Relaxed surfaces of Pd3Au2H (Imm2)

Miller indices refer to the conventional cell with roughly a = 2.9 Å, b = 14.3 Å, c = 4.1 Å. A slab's termination, or an adsorbate's site, needn't be the most stable one. Unless it was free, the lattice is the bulk crystal's, which may come from another functional.

A (101) slab (10 Au, 5 H and 15 Pd atoms), relaxed in r2SCAN with the first 11 atoms held:
30
Lattice="4.9799 0 0 -2.49 7.127 0 0 0 24.2515" pbc="T T F"
Pd 4.231 1.461 10.073
Au 1.734 2.822 10.069
Au -0.756 4.305 10.069
Pd 1.741 5.666 10.073
H 1.743 0 11.832
Pd 0.004 0 12.362
Pd 2.575 1.461 12.419
Au 0.079 2.822 12.415
Au 2.569 4.305 12.415
Pd 0.085 5.666 12.419
H 0.087 0 14.178
H 0.119 0 7.124
Pd 3.363 0 7.667
Pd 0.905 1.456 7.745
Au 3.39 2.838 7.694
Au 0.9 4.289 7.694
Pd -1.585 5.671 7.745
H 3.398 0 9.434
Pd 1.669 0 10.022
Pd 3.347 0 14.736
Pd 0.934 1.455 14.755
Au 3.413 2.816 14.75
Au 0.923 4.311 14.75
Pd -1.556 5.672 14.755
Pd 1.706 0 17.03
Pd 4.227 1.437 17.058
Au 1.714 2.833 17.114
Au -0.776 4.294 17.114
Pd 1.737 5.69 17.058
H 3.369 0 17.664

A (101) slab (20 Au, 10 H and 30 Pd atoms), relaxed in r2SCAN with the first 24 atoms held:
60
Lattice="7.5494 0 0 3.285 9.4025 0 0 0 26.0103" pbc="T T F"
H 1.068 3.056 11.832
H 2.71 7.757 11.832
Au 4.86 0.856 12.415
Pd 2.173 1.789 12.419
Pd 6.963 2.752 12.419
Au 4.28 3.696 12.415
Pd 1.641 4.697 12.362
Au 6.502 5.558 12.415
Pd 3.815 6.49 12.419
Pd 8.606 7.454 12.419
Au 5.923 8.398 12.415
Pd 3.284 9.399 12.362
H 1.614 4.619 14.178
H 3.256 9.32 14.178
Pd 0.545 1.559 14.708
Pd 2.187 6.26 14.708
Au 3.184 0.558 14.761
Au 5.406 2.419 14.761
Pd 2.719 3.352 14.765
Pd 7.509 4.316 14.765
Au 4.826 5.26 14.761
Au 7.048 7.121 14.761
Pd 4.361 8.053 14.765
Pd 9.152 9.017 14.765
H 3.246 9.29 7.133
Au 3.199 0.565 7.696
Pd 8.081 1.537 7.666
Au 5.39 2.437 7.691
Au 4.834 5.251 7.691
Pd 2.161 6.172 7.669
Au 7.043 7.117 7.696
Pd 4.357 8.054 7.739
Pd 9.16 9.013 7.74
Pd 2.687 3.385 7.767
Pd 7.548 4.325 7.767
H 0.52 1.487 9.429
H 2.161 6.181 9.386
Pd 1.09 3.118 10.029
Pd 2.731 7.818 10.022
Pd 1.621 0.221 10.068
Pd 6.418 1.181 10.068
Au 3.731 2.133 10.07
Au 5.96 3.99 10.071
Pd 3.264 4.924 10.073
Pd 8.064 5.884 10.072
Au 5.375 6.828 10.071
Au 7.597 8.69 10.07
Pd 1.058 3.028 17.042
Pd 2.748 7.865 17.015
Pd 1.625 0.246 17.064
Pd 6.437 1.203 17.062
Au 3.764 2.16 17.125
Au 5.946 4.035 17.124
Pd 3.247 4.981 17.098
Pd 8.106 5.918 17.102
Au 5.405 6.858 17.124
Au 7.597 8.728 17.126
H 0.501 1.434 17.725
H 1.593 4.555 17.662
H 9.779 6.387 17.661

A (051) slab (10 Au, 5 H and 15 Pd atoms), relaxed in r2SCAN with the first 10 atoms held:
30
Lattice="2.8715 0 0 1.4357 12.4201 0 0 0 24.2586" pbc="T T F"
H 1.436 4.237 10.114
Au 2.871 1.779 11.838
Pd 2.871 6.656 11.809
Pd 1.436 9.241 11.837
Pd 1.436 4.232 11.896
Au 2.871 11.682 11.886
H 1.436 7.569 12.449
Pd 2.871 9.988 14.144
Pd 2.871 0.153 14.171
Au 2.871 5.111 14.172
H 1.436 0.904 6.603
Pd 2.871 0.029 7.222
Pd 1.436 2.55 7.231
Au 2.871 5 7.192
Au 1.436 7.527 7.152
Pd 2.871 9.982 7.284
Pd 1.436 0.905 9.541
Pd 2.871 3.319 9.493
Pd 1.436 5.904 9.504
Au 1.436 10.88 9.526
Au 2.871 8.35 9.559
Au 1.436 2.592 14.208
Pd 1.436 7.561 14.229
H 1.436 10.904 14.83
Pd 1.436 0.914 16.475
Pd 2.871 3.471 16.485
Au 2.871 8.429 16.54
Au 1.436 5.917 16.578
Pd 1.436 10.883 16.552
H 2.871 1.788 17.114

A (010) slab (4 Au, 2 H and 6 Pd atoms), relaxed in r2SCAN:
12
Lattice="2.8715 0 0 0 4.0687 0 0 0 27.05" pbc="T T F"
Au 0 0.084 7.18
Pd 1.436 2.124 8.457
H 1.436 1.125 9.934
Pd 0 4.057 9.968
Pd 1.436 2.111 11.426
Au 0 0.07 12.777
Au 1.436 2.104 14.273
Pd 0 0.076 15.624
Pd 1.436 2.022 17.083
H 0 3.159 17.116
Pd 0 0.09 18.593
Au 1.436 2.118 19.87

A (071) slab (12 Au, 6 H and 18 Pd atoms), relaxed in r2SCAN with the first 14 atoms held:
36
Lattice="2.8715 0 0 1.4357 15.9243 0 0 0 24.7892" pbc="T T F"
Au 1.436 11.095 10.365
Au 2.871 8.612 10.782
Pd 1.436 6.191 11.091
Pd 2.871 3.629 11.443
Pd 1.436 1.244 11.884
H 1.436 4.626 11.942
Au 1.436 14.734 12.186
Au 2.871 12.25 12.603
Pd 1.436 9.829 12.912
Pd 2.871 7.268 13.264
Pd 1.436 4.883 13.705
H 1.436 8.264 13.763
Au 2.871 2.448 14.007
Au 2.871 15.889 14.424
H 2.871 13.038 7.101
Au 2.871 1.203 7.247
Pd 2.871 14.729 7.569
Pd 1.436 12.284 7.87
Pd 2.871 9.881 8.28
Au 1.436 7.467 8.51
Au 2.871 5.021 8.904
Pd 1.436 2.635 9.219
Pd 2.871 0.008 9.702
H 1.436 1.069 10.103
Pd 2.871 13.514 10.059
Pd 1.436 13.48 14.724
Pd 2.871 10.9 15.039
Pd 1.436 8.433 15.559
H 1.436 11.914 15.606
Au 2.871 6.041 15.884
Au 1.436 3.591 16.272
Pd 2.871 1.179 16.541
Pd 2.871 14.596 16.904
Pd 1.436 12.23 17.298
H 1.436 15.546 17.429
Au 2.871 9.802 17.549
